Relaxed surfaces of HfCuSi (I4/mmm)

Miller indices refer to the conventional cell with roughly a = 3.7 Å, c = 13.2 Å. A slab's termination, or an adsorbate's site, needn't be the most stable one. Unless it was free, the lattice is the bulk crystal's, which may come from another functional.

A (112) slab (10 Cu, 10 Hf and 10 Si atoms), relaxed in r2SCAN:
30
Lattice="5.2415 0 0 0 7.1063 0 0 0 25.9921" pbc="T T F"
Si 0 1.506 7.414
Hf 2.621 2.061 7.887
Cu 1.252 6.639 8.189
Cu 3.989 6.639 8.189
Si 2.621 4.674 8.495
Hf 0 3.945 8.566
Si 2.621 0.509 9.979
Hf 0 1.16 10.185
Cu 1.316 5.64 10.547
Cu 3.925 5.64 10.547
Hf 2.621 3.084 10.903
Si 0 3.685 11.203
Si 0 6.664 12.38
Hf 2.621 0.182 12.62
Cu 1.31 4.69 12.996
Cu 3.931 4.69 12.996
Hf 0 2.092 13.372
Si 2.621 2.716 13.612
Si 2.621 5.695 14.789
Hf 0 6.296 15.089
Cu 1.304 3.74 15.445
Cu 3.937 3.74 15.445
Hf 2.621 1.113 15.807
Si 0 1.765 16.013
Hf 2.621 5.435 17.426
Si 0 4.706 17.497
Cu 1.369 2.741 17.803
Cu 3.873 2.741 17.803
Hf 0 0.213 18.105
Si 2.621 0.768 18.578

A (001) slab (4 Cu, 4 Hf and 4 Si atoms), relaxed in r2SCAN with the first 5 atoms held:
12
Lattice="3.7063 0 0 0 3.7063 0 0 0 26.6001" pbc="T T F"
Hf 0 0 11.834
Si 1.853 1.853 12.495
Cu 1.853 0 14.105
Cu 0 1.853 14.105
Si 1.853 1.853 15.716
Cu 1.853 0 7.63
Cu 0 1.853 7.63
Si 0 0 9.118
Hf 1.853 1.853 9.791
Hf 0 0 16.337
Hf 1.853 1.853 18.478
Si 0 0 19.027

A (110) slab (10 Cu, 10 Hf and 10 Si atoms), relaxed in r2SCAN with the first 12 atoms held:
30
Lattice="5.2415 0 0 -2.6208 6.6054 0 0 0 26.7935" pbc="T T F"
Si 2.621 1.611 11.431
Hf 0 2.271 11.431
Hf 2.621 4.334 11.431
Si 0 4.995 11.431
Cu 1.31 0 12.742
Cu 3.931 0 12.742
Si 0 1.611 14.052
Hf 2.621 2.271 14.052
Hf 0 4.334 14.052
Si 2.621 4.995 14.052
Cu 1.31 0 15.362
Cu 3.931 0 15.362
Cu 1.38 0 7.722
Cu 3.862 0 7.722
Si 0 1.727 8.609
Si 2.621 4.879 8.609
Hf 2.621 2.235 8.883
Hf 0 4.37 8.883
Cu 1.254 0 10.184
Cu 3.988 0 10.184
Si 2.621 1.568 16.655
Hf 0 2.291 16.681
Hf 2.621 4.314 16.681
Si 0 5.037 16.655
Cu 1.286 0 18.088
Cu 3.956 0 18.088
Hf 2.621 2.33 19.153
Hf 0 4.276 19.153
Si 0 1.638 19.381
Si 2.621 4.968 19.381

A (114) slab (10 Cu, 10 Hf and 10 Si atoms), relaxed in r2SCAN:
30
Lattice="5.2415 0 0 2.6208 8.4324 0 0 0 23.9826" pbc="T T F"
Hf 5.242 3.424 7.661
Si 5.242 8.055 7.745
Si 2.621 4.022 7.784
Cu 3.995 5.973 7.951
Cu 6.489 5.973 7.951
Hf 5.242 0.083 8.378
Hf 2.621 1.776 9.413
Si 2.621 6.412 9.924
Si 5.242 2.263 9.974
Cu 3.932 4.355 9.968
Cu 6.551 4.355 9.968
Hf 5.242 6.959 10.33
Hf 5.242 0.122 11.596
Si 2.621 0.67 11.978
Cu 1.31 2.731 11.991
Cu 3.931 2.731 11.991
Si 5.242 4.791 12.005
Hf 2.621 5.34 12.387
Hf 5.242 6.935 13.653
Cu 1.311 1.106 14.015
Cu 3.93 1.106 14.015
Si 2.621 3.198 14.008
Si 2.621 7.482 14.059
Hf 5.242 3.686 14.569
Hf 2.621 5.379 15.605
Cu 3.995 7.92 16.031
Cu 6.489 7.92 16.031
Si 5.242 1.44 16.199
Si 5.242 5.838 16.237
Hf 2.621 2.038 16.322
